Relaxed structures: Ibam Ba2ZnSb2(110) on I-42d CuGaSe2(101)

2 cells of Ba2ZnSb2(110) on 3 of CuGaSe2(101), with [001] along [11-1]; the film is strained by −2.4% and −3.9% in the plane and +3.0% along its normal. The learned potential PET-MAD placed the film on the substrate, for up to three pairs of terminations. DFT then relaxed up to 6 Å on each side of the interface, with the rest of the substrate held and the rest of the film rigid, and the same atoms of each slab alone.

The interface (32 Ba, 30 Cu, 30 Ga, 32 Sb, 60 Se and 16 Zn atoms), relaxed in r2SCAN+rVV10:
200
Lattice="-2.7971 6.1885 0 -13.9858 -6.1885 0 0 0 64" pbc="T T F"
Se -15.368 -0.883 6.761
Se -9.774 -0.883 6.761
Se -4.179 -0.883 6.761
Se -12.672 -3.274 7.772
Se -9.874 2.914 7.772
Se -4.28 2.914 7.772
Ga -14.379 0.838 7.949
Ga -8.784 0.838 7.949
Ga -3.19 0.838 7.949
Ga -11.201 -1.532 8.546
Ga -5.606 -1.532 8.546
Ga -2.809 4.657 8.546
Se -12.502 0.423 9.325
Se -6.907 0.423 9.325
Se -1.313 0.423 9.325
Cu -13.873 -3.852 9.766
Cu -11.076 2.336 9.766
Cu -5.482 2.336 9.766
Se -15.382 -2.083 10.463
Se -9.787 -2.083 10.463
Se -6.99 4.105 10.463
Cu -14.018 -0.21 11.078
Cu -8.424 -0.21 11.078
Cu -2.829 -0.21 11.078
Se -12.592 -4.522 11.697
Se -9.795 1.666 11.697
Se -4.201 1.666 11.697
Ga -11.189 -2.662 12.338
Ga -8.392 3.527 12.338
Ga -2.797 3.527 12.338
Se -12.609 -0.798 12.961
Se -7.015 -0.798 12.961
Se -4.217 5.39 12.961
Ga -13.986 -5.124 13.585
Ga -11.189 1.065 13.585
Ga -5.594 1.065 13.585
Se -9.79 -3.251 14.228
Se -6.993 2.938 14.228
Se -1.399 2.938 14.228
Cu -13.986 -1.397 14.833
Cu -8.392 -1.397 14.833
Cu -5.594 4.791 14.833
Se -15.363 0.466 15.457
Se -9.768 0.466 15.457
Se -4.174 0.466 15.457
Cu -11.189 -3.859 16.08
Cu -8.392 2.329 16.08
Cu -2.797 2.329 16.08
Se -12.587 -2.006 16.685
Se -6.993 -2.006 16.685
Se -4.196 4.183 16.685
Ga -11.189 -0.133 17.328
Ga -5.594 -0.133 17.328
Ga -2.797 6.055 17.328
Se -12.609 1.73 17.952
Se -7.014 1.73 17.952
Se -1.42 1.73 17.952
Ga -13.986 -2.595 18.576
Ga -8.392 -2.595 18.576
Ga -5.594 3.593 18.576
Se -15.384 -0.722 19.219
Se -9.79 -0.722 19.219
Se -4.196 -0.722 19.219
Cu -13.986 1.131 19.823
Cu -8.392 1.131 19.823
Cu -2.797 1.131 19.823
Se -12.566 -3.194 20.447
Se -9.768 2.994 20.447
Se -4.174 2.994 20.447
Cu -11.189 -1.331 21.071
Cu -5.594 -1.331 21.071
Cu -2.797 4.858 21.071
Se -12.587 0.523 21.675
Se -6.993 0.523 21.675
Se -1.399 0.523 21.675
Ga -13.986 -3.793 22.318
Ga -11.189 2.396 22.318
Ga -5.594 2.396 22.318
Se -15.406 -1.93 22.942
Se -9.812 -1.93 22.942
Se -7.014 4.259 22.942
Ga -13.986 -0.066 23.566
Ga -8.392 -0.066 23.566
Ga -2.797 -0.066 23.566
Se -12.587 -4.382 24.209
Se -9.79 1.806 24.209
Se -4.196 1.806 24.209
Cu -11.189 -2.529 24.813
Cu -8.392 3.66 24.813
Cu -2.797 3.66 24.813
Se -12.566 -0.665 25.437
Se -6.971 -0.665 25.437
Se -4.174 5.523 25.437
Cu -14.054 -4.959 25.982
Cu -11.202 1.19 26.083
Cu -5.516 1.163 26.176
Se -9.791 -3.122 26.619
Se -6.965 3.049 26.683
Se -1.432 3.044 26.661
Ga -14.017 -1.287 27.27
Ga -8.386 -1.283 27.296
Ga -5.519 4.871 27.349
Se -15.475 0.547 27.779
Se -9.704 0.672 27.877
Se -4.057 0.616 28.096
Ga -11.276 -3.766 28.419
Ga -8.343 2.566 28.615
Ga -2.5 2.469 28.77
Cu -11.699 0.323 28.95
Se -12.594 -1.838 29.152
Se -7.029 -1.777 29.246
Se -4.177 4.228 29.292
Cu -0.276 0.143 29.45
Cu -5.872 0.387 29.549
Se -10.187 -4.497 30.347
Se -1 2.048 30.601
Cu -8.52 -2.862 30.677
Se -7.353 1.829 30.661
Cu -5.146 2.57 30.966
Cu -13.617 -2.174 31.36
Ba -10.326 -0.007 31.939
Ba -2.76 -0.269 31.965
Sb -3.658 3.102 32.916
Sb -8.603 -2.913 33.146
Ba -12.241 -4.673 33.242
Sb -13.077 -1.323 33.704
Ba -6.754 1.676 33.939
Sb -4.877 -1.18 34.406
Zn -10.601 -2 34.723
Zn -11.979 1.128 34.675
Zn -3.599 1.164 34.9
Zn -5.07 4.343 34.896
Sb -0.986 0.509 35.371
Sb -9.53 0.373 35.591
Ba -1.828 3.851 35.848
Ba -7.532 -2.443 36.214
Sb -10.749 -3.929 36.674
Sb -4.917 2.469 36.964
Ba -11.97 -0.685 37.696
Ba -3.579 -0.685 37.696
Ba -13.393 -5.014 38.61
Ba -7.798 1.175 38.61
Sb -14.779 -1.898 39.408
Sb -6.387 -1.898 39.408
Ba -9.472 -3.306 40.339
Ba -3.878 2.883 40.339
Sb -10.278 0.03 40.793
Sb -1.887 0.03 40.793
Zn -14.747 -3.764 41.45
Zn -16.131 -0.669 41.472
Zn -7.739 -0.669 41.472
Zn -9.152 2.424 41.45
Sb -12.209 -4.461 42.129
Sb -6.615 1.727 42.129
Ba -13.018 -1.129 42.583
Ba -4.627 -1.129 42.583
Sb -7.715 -2.534 43.512
Sb -2.121 3.655 43.512
Ba -9.099 0.585 44.309
Ba -0.707 0.585 44.309
Ba -10.521 -3.743 45.223
Ba -4.927 2.445 45.223
Sb -11.907 -0.627 46.021
Sb -3.516 -0.627 46.021
Ba -14.992 -2.035 46.952
Ba -6.6 -2.035 46.952
Sb -13.001 -4.888 47.406
Sb -7.406 1.3 47.406
Zn -11.875 -2.494 48.063
Zn -13.259 0.602 48.085
Zn -4.867 0.602 48.085
Zn -6.281 3.695 48.063
Sb -9.338 -3.191 48.742
Sb -3.743 2.998 48.742
Ba -10.146 0.142 49.196
Ba -1.755 0.142 49.196
Sb -13.235 -1.263 50.125
Sb -4.843 -1.263 50.125
Ba -11.821 -4.332 50.922
Ba -6.227 1.856 50.922
Ba -7.649 -2.472 51.836
Ba -2.055 3.716 51.836
Sb -9.053 0.622 52.613
Sb -0.662 0.622 52.613
Ba -12.225 -0.81 53.589
Ba -3.833 -0.81 53.589
Sb -10.207 -3.628 54.002
Sb -4.612 2.561 54.002
Zn -9.085 -1.21 54.613
Zn -10.451 1.805 54.614
Zn -2.059 1.805 54.614
Zn -3.491 4.978 54.613
Sb -14.954 -1.982 55.355
Sb -6.562 -1.982 55.355
Ba -12.983 -4.819 55.729
Ba -7.389 1.37 55.729
Sb -10.463 -0.017 56.684
Sb -2.071 -0.017 56.684
Ba -9.001 -3.084 57.285
Ba -3.407 3.104 57.285

The strained slab of Ibam Ba2ZnSb2(110) alone (32 Ba, 32 Sb and 16 Zn atoms), relaxed in r2SCAN+rVV10:
80
Lattice="-2.7971 6.1885 0 -13.9858 -6.1885 0 0 0 38.4" pbc="T T F"
Ba -10.626 -0.051 6.688
Ba -2.235 -0.057 6.687
Sb -9.174 -3.12 7.283
Sb -3.578 3.064 7.283
Ba -12.234 -4.502 8.239
Ba -6.637 1.683 8.243
Sb -13.087 -1.164 8.621
Sb -4.693 -1.168 8.623
Zn -10.556 -1.924 9.341
Zn -11.985 1.233 9.338
Zn -3.59 1.231 9.338
Zn -4.959 4.262 9.341
Sb -9.416 0.49 9.962
Sb -1.022 0.487 9.961
Ba -7.445 -2.351 10.37
Ba -1.848 3.835 10.372
Sb -10.58 -3.762 11.368
Sb -4.983 2.425 11.368
Ba -11.981 -0.668 12.131
Ba -3.589 -0.668 12.131
Ba -13.403 -4.997 13.045
Ba -7.809 1.192 13.045
Sb -14.789 -1.881 13.844
Sb -6.398 -1.881 13.844
Ba -9.482 -3.288 14.774
Ba -3.888 2.9 14.774
Sb -10.288 0.047 15.228
Sb -1.897 0.047 15.228
Zn -14.757 -3.747 15.886
Zn -16.141 -0.651 15.908
Zn -7.749 -0.651 15.908
Zn -9.163 2.441 15.886
Sb -12.219 -4.444 16.564
Sb -6.625 1.744 16.564
Ba -13.028 -1.111 17.019
Ba -4.637 -1.111 17.019
Sb -7.725 -2.516 17.947
Sb -2.131 3.672 17.947
Ba -9.109 0.603 18.744
Ba -0.717 0.603 18.744
Ba -10.531 -3.726 19.658
Ba -4.937 2.463 19.658
Sb -11.917 -0.61 20.456
Sb -3.526 -0.61 20.456
Ba -15.002 -2.018 21.387
Ba -6.611 -2.018 21.387
Sb -13.011 -4.871 21.841
Sb -7.417 1.318 21.841
Zn -11.885 -2.476 22.499
Zn -13.269 0.619 22.521
Zn -4.878 0.62 22.521
Zn -6.291 3.712 22.499
Sb -9.348 -3.174 23.177
Sb -3.753 3.015 23.177
Ba -10.157 0.159 23.632
Ba -1.765 0.159 23.632
Sb -13.245 -1.246 24.56
Sb -4.854 -1.246 24.56
Ba -11.832 -4.315 25.357
Ba -6.237 1.873 25.357
Ba -7.66 -2.455 26.271
Ba -2.065 3.733 26.271
Sb -9.063 0.639 27.048
Sb -0.672 0.639 27.048
Ba -12.235 -0.793 28.024
Ba -3.844 -0.793 28.024
Sb -10.217 -3.61 28.437
Sb -4.622 2.578 28.437
Zn -9.096 -1.193 29.048
Zn -10.461 1.822 29.049
Zn -2.069 1.822 29.049
Zn -3.501 4.995 29.048
Sb -14.964 -1.964 29.79
Sb -6.572 -1.964 29.79
Ba -12.993 -4.802 30.164
Ba -7.399 1.387 30.164
Sb -10.473 0 31.119
Sb -2.082 0 31.119
Ba -9.011 -3.067 31.721
Ba -3.417 3.122 31.721

The interface (32 Ba, 30 Cu, 30 Ga, 32 Sb, 60 Se and 16 Zn atoms), relaxed in r2SCAN+rVV10:
200
Lattice="-2.7971 6.1885 0 -13.9858 -6.1885 0 0 0 64" pbc="T T F"
Se -12.968 1.667 6.708
Se -7.374 1.667 6.708
Se -1.78 1.667 6.708
Cu -14.066 -5.806 7.399
Cu -11.269 0.382 7.399
Cu -5.675 0.382 7.399
Cu -14.308 -3.24 7.994
Cu -8.714 -3.24 7.994
Cu -5.917 2.949 7.994
Se -15.28 -0.962 8.291
Se -9.686 -0.962 8.291
Se -4.092 -0.962 8.291
Ga -13.901 1.01 8.8
Ga -8.307 1.01 8.8
Ga -2.712 1.01 8.8
Se -12.566 -3.348 9.544
Se -9.768 2.841 9.544
Se -4.174 2.84 9.544
Ga -11.184 -1.436 10.141
Ga -5.59 -1.436 10.141
Ga -2.793 4.752 10.141
Se -12.591 0.419 10.78
Se -6.996 0.419 10.78
Se -1.402 0.419 10.78
Cu -13.991 -3.923 11.383
Cu -11.194 2.265 11.383
Cu -5.6 2.265 11.383
Se -15.363 -2.063 12.007
Se -9.768 -2.063 12.007
Se -6.971 4.126 12.007
Cu -13.986 -0.2 12.63
Cu -8.392 -0.199 12.63
Cu -2.797 -0.199 12.63
Se -12.587 -4.535 13.235
Se -9.79 1.654 13.235
Se -4.196 1.654 13.235
Ga -11.189 -2.662 13.878
Ga -8.392 3.527 13.878
Ga -2.797 3.527 13.878
Se -12.609 -0.798 14.502
Se -7.015 -0.798 14.502
Se -4.217 5.39 14.502
Ga -13.986 -5.124 15.126
Ga -11.189 1.065 15.126
Ga -5.594 1.065 15.126
Se -9.79 -3.251 15.768
Se -6.993 2.938 15.768
Se -1.399 2.938 15.768
Cu -13.986 -1.397 16.373
Cu -8.392 -1.397 16.373
Cu -5.594 4.791 16.373
Se -15.363 0.466 16.997
Se -9.768 0.466 16.997
Se -4.174 0.466 16.997
Cu -11.189 -3.859 17.621
Cu -8.392 2.329 17.621
Cu -2.797 2.329 17.621
Se -12.587 -2.006 18.225
Se -6.993 -2.006 18.225
Se -4.196 4.183 18.225
Ga -11.189 -0.133 18.868
Ga -5.594 -0.133 18.868
Ga -2.797 6.055 18.868
Se -12.609 1.73 19.492
Se -7.014 1.73 19.492
Se -1.42 1.73 19.492
Ga -13.986 -2.595 20.116
Ga -8.392 -2.595 20.116
Ga -5.594 3.593 20.116
Se -15.384 -0.722 20.759
Se -9.79 -0.722 20.759
Se -4.196 -0.722 20.759
Cu -13.986 1.131 21.363
Cu -8.392 1.131 21.363
Cu -2.797 1.131 21.363
Se -12.566 -3.194 21.987
Se -9.768 2.994 21.987
Se -4.174 2.994 21.987
Cu -11.189 -1.331 22.611
Cu -5.594 -1.331 22.611
Cu -2.797 4.858 22.611
Se -12.587 0.523 23.215
Se -6.993 0.523 23.215
Se -1.399 0.523 23.215
Ga -13.986 -3.793 23.858
Ga -11.189 2.396 23.858
Ga -5.594 2.396 23.858
Se -15.406 -1.93 24.482
Se -9.812 -1.93 24.482
Se -7.014 4.259 24.482
Ga -13.986 -0.066 25.106
Ga -8.392 -0.066 25.106
Ga -2.797 -0.066 25.106
Se -9.79 1.811 25.694
Se -12.619 -4.404 25.782
Se -4.181 1.811 25.768
Cu -11.155 -2.59 26.347
Cu -5.685 -2.495 26.275
Cu -2.768 3.657 26.412
Se -12.571 -0.748 26.942
Se -6.909 -0.594 26.961
Se -4.178 5.55 27.005
Cu -11.177 1.077 27.462
Cu -14.1 -4.907 27.67
Cu -5.534 1.298 27.719
Se -9.602 -3.147 28.08
Se -7.067 3.106 28.061
Se -1.527 3.075 28.428
Ga -2.988 -1.196 28.746
Ga -13.954 -1.327 28.832
Ga -8.372 -1.139 28.809
Se -9.725 0.726 29.274
Se -15.282 0.632 29.404
Ga -11.256 -3.561 29.659
Se -4.296 0.626 29.671
Ga -7.826 2.323 30.328
Ga -3.009 2.575 30.494
Se -12.401 -1.79 30.666
Se -6.954 -1.811 30.725
Se -4.809 4.169 30.767
Ba -0.38 0.37 31.971
Ba -9.322 -0.04 32.235
Sb -8.06 -3.176 32.801
Ba -4.559 -1.651 33.046
Sb -2.127 3.129 32.956
Ba -13.095 -1.645 33.875
Sb -6.666 1.131 34.171
Sb -12.164 -4.973 34.387
Zn -14.77 -4.389 34.927
Zn -7.681 -1.218 34.853
Zn -16.29 -1.074 34.935
Zn -9.047 2.031 34.892
Sb -2.072 -0.524 35.447
Sb -10.342 -0.374 35.564
Ba -3.998 2.329 35.926
Ba -9.487 -3.741 36.137
Sb -14.896 -2.457 36.883
Sb -6.405 -2.398 36.937
Ba -13.434 -5.517 37.719
Ba -7.84 0.671 37.719
Ba -12.012 -1.189 38.633
Ba -3.62 -1.189 38.633
Sb -10.626 -4.304 39.431
Sb -5.031 1.884 39.431
Ba -7.541 -2.897 40.362
Ba -1.947 3.292 40.362
Sb -9.532 -0.044 40.816
Sb -1.141 -0.044 40.816
Zn -10.658 -2.438 41.474
Zn -12.071 0.655 41.495
Zn -3.679 0.655 41.495
Zn -5.063 3.75 41.474
Sb -13.195 -1.741 42.152
Sb -4.804 -1.741 42.152
Ba -12.386 -5.074 42.607
Ba -6.792 1.115 42.607
Sb -9.298 -3.669 43.535
Sb -3.704 2.52 43.535
Ba -10.711 -0.599 44.332
Ba -2.32 -0.599 44.332
Ba -14.883 -2.459 45.246
Ba -6.492 -2.459 45.246
Sb -13.497 -5.575 46.044
Sb -7.903 0.613 46.044
Ba -10.413 -4.167 46.975
Ba -4.818 2.021 46.975
Sb -12.404 -1.314 47.429
Sb -4.012 -1.314 47.429
Zn -13.529 -3.709 48.087
Zn -14.943 -0.616 48.108
Zn -6.551 -0.616 48.108
Zn -7.935 2.48 48.087
Sb -7.675 -3.012 48.765
Sb -2.081 3.177 48.765
Ba -9.664 -0.156 49.219
Ba -1.272 -0.156 49.219
Sb -12.169 -4.939 50.148
Sb -6.575 1.249 50.148
Ba -13.583 -1.87 50.945
Ba -5.192 -1.87 50.945
Ba -9.364 -3.73 51.859
Ba -3.769 2.458 51.859
Sb -10.757 -0.636 52.636
Sb -2.366 -0.636 52.636
Ba -13.18 -5.392 53.612
Ba -7.585 0.796 53.612
Sb -15.198 -2.575 54.025
Sb -6.806 -2.575 54.025
Zn -9.359 -1.819 54.637
Zn -10.725 1.196 54.636
Zn -2.333 1.196 54.636
Zn -3.765 4.37 54.637
Sb -10.451 -4.221 55.378
Sb -4.857 1.968 55.378
Ba -12.421 -1.383 55.752
Ba -4.03 -1.383 55.752
Sb -9.347 0.003 56.707
Sb -0.956 0.004 56.707
Ba -8.012 -3.118 57.309
Ba -2.418 3.07 57.309
